Relaxed structures from a DFT study of the aqueous cleavage of the Si-N bond of SiF3-NHSiH3 (a cluster model of silicon nitride) by F⁻; no further explicit waters

They can include metastable forms and fragments. Learned potentials proposed many of the starting structures.

The reactants' complex (4 F, 4 H, 1 N and 2 Si atoms, charge -1, singlet), relaxed in B3LYP-D4 in a continuum of water:
11
pbc="F F F"
F -0.252 -2.21 1.086
Si -0.14 -1.499 -0.341
F -1.407 -2.016 -1.175
F 1.081 -2.238 -1.071
N -0.014 0.139 -0.254
Si 0.165 1.227 1.076
F -0.06 1.283 -2.501
H -0.034 0.644 -1.246
H 1.413 2.023 0.943
H -0.97 2.184 1.136
H 0.217 0.463 2.346

The products' complex (4 F, 4 H, 1 N and 2 Si atoms, charge -1, singlet), relaxed in B3LYP-D4 in a continuum of water:
11
pbc="F F F"
F 1.561 -2.055 -0.332
Si 1.188 -0.955 -1.392
F 1.739 -1.425 -2.792
F 1.869 0.416 -1.04
N -1.189 2.021 0.562
Si -0.958 0.626 1.453
F -0.37 -0.801 -1.513
H -1.272 1.871 -0.448
H 0.301 -0.187 1.198
H -2.009 -0.465 1.392
H -0.86 0.954 2.913

An intermediate (4 F, 4 H, 1 N and 2 Si atoms, charge -1, singlet), relaxed in B3LYP-D4 in a continuum of water:
11
pbc="F F F"
F -0.051 -1.914 1.817
Si 0.589 -1.159 0.501
F -0.855 -1.493 -0.359
F 1.393 -2.189 -0.501
N 0.398 0.519 0.186
Si -0.873 1.294 -0.695
F 2.031 -0.899 1.369
H 1.118 1.133 0.564
H -2.216 1.089 -0.093
H -0.583 2.753 -0.675
H -0.95 0.866 -2.116
